Relaxed structures from a DFT study of the gas-phase protolysis Rh(acac)(cod) + HCl → Rh(cod)Cl + Hacac; Hacac: acetylacetone (enol), acac: acetylacetonate, cod: 1,5-cyclooctadiene

They can include metastable forms and fragments. Learned potentials proposed many of the starting structures.

A free molecule (8 C, 1 Cl, 12 H and 1 Rh atoms, singlet), relaxed in ωB97X-D3(BJ):
22
pbc="F F F"
Rh -1.576 0.397 0.775
C 0.4 0.817 1.173
H 0.423 1.311 2.151
C -0.067 1.606 0.085
H -0.348 2.639 0.32
C 0.236 1.345 -1.376
H 1.261 1.683 -1.619
H -0.444 1.976 -1.969
C 0.029 -0.129 -1.762
H -0.237 -0.199 -2.828
H 0.962 -0.701 -1.647
C -1.067 -0.77 -0.924
H -2.012 -0.973 -1.445
C -0.823 -1.491 0.256
H -1.591 -2.216 0.564
C 0.54 -1.696 0.892
H 0.373 -2.106 1.9
H 1.118 -2.458 0.339
C 1.329 -0.381 1.009
H 1.973 -0.227 0.13
H 2.006 -0.433 1.874
Cl -2.483 2.006 2.102

The products' complex (13 C, 1 Cl, 20 H, 2 O and 1 Rh atoms, singlet), relaxed in ωB97X-D3(BJ):
37
pbc="F F F"
Rh 0.689 0.735 0.009
C -0.851 -0.364 2.724
H 0.016 -0.97 2.421
H -1.346 -0.808 3.598
H -0.466 0.639 2.97
C -1.78 -0.204 1.562
O -1.309 0.084 0.427
C -3.195 -0.356 1.731
H -3.59 -0.624 2.709
C -4.07 -0.135 0.691
C -5.555 -0.249 0.819
H -5.929 -0.988 0.094
H -5.851 -0.545 1.833
H -6.014 0.72 0.57
O -3.665 0.203 -0.521
C 2.769 1.013 0.047
H 2.968 1.555 0.978
C 2.203 1.759 -1.001
H 2.019 2.82 -0.804
C 2.211 1.366 -2.464
H 3.196 1.587 -2.916
H 1.485 2.014 -2.979
C 1.818 -0.104 -2.686
H 1.366 -0.218 -3.683
H 2.707 -0.754 -2.685
C 0.832 -0.584 -1.629
H -0.191 -0.761 -1.981
C 1.215 -1.237 -0.442
H 0.463 -1.889 0.023
C 2.642 -1.516 -0.013
H 3.057 -2.379 -0.566
H 2.614 -1.816 1.047
C 3.546 -0.281 -0.159
H 4.363 -0.333 0.577
H 4.032 -0.266 -1.146
Cl 0.269 2.618 1.33
H -2.672 0.267 -0.485

The reactants' complex (13 C, 1 Cl, 20 H, 2 O and 1 Rh atoms, singlet), relaxed in ωB97X-D3(BJ):
37
pbc="F F F"
Rh 0.109 0.177 0.1
C 1.635 0.721 -3.929
H 1.472 0.193 -4.877
H 2.705 0.689 -3.67
H 1.36 1.78 -4.047
C 0.838 0.134 -2.787
O 1.005 0.704 -1.67
C -0.007 -0.971 -3.041
H -0.03 -1.344 -4.065
C -0.822 -1.629 -2.116
C -1.669 -2.787 -2.585
H -2.732 -2.555 -2.417
H -1.511 -3.01 -3.647
H -1.437 -3.68 -1.984
O -0.93 -1.339 -0.869
C -1.161 0.14 1.794
H -2.133 -0.228 1.449
C -0.141 -0.813 1.934
H -0.4 -1.851 1.698
C 1.108 -0.651 2.778
H 0.877 -0.829 3.845
H 1.81 -1.445 2.479
C 1.782 0.717 2.58
H 1.399 1.453 3.303
H 2.86 0.629 2.785
C 1.582 1.238 1.163
H 2.469 1.229 0.519
C 0.541 2.103 0.786
H 0.705 2.705 -0.116
C -0.564 2.6 1.695
H -1.342 3.043 1.053
H -0.196 3.418 2.342
C -1.186 1.471 2.534
H -2.228 1.726 2.78
H -0.668 1.367 3.499
Cl -3.006 -2.891 0.689
H -2.094 -2.211 0.018
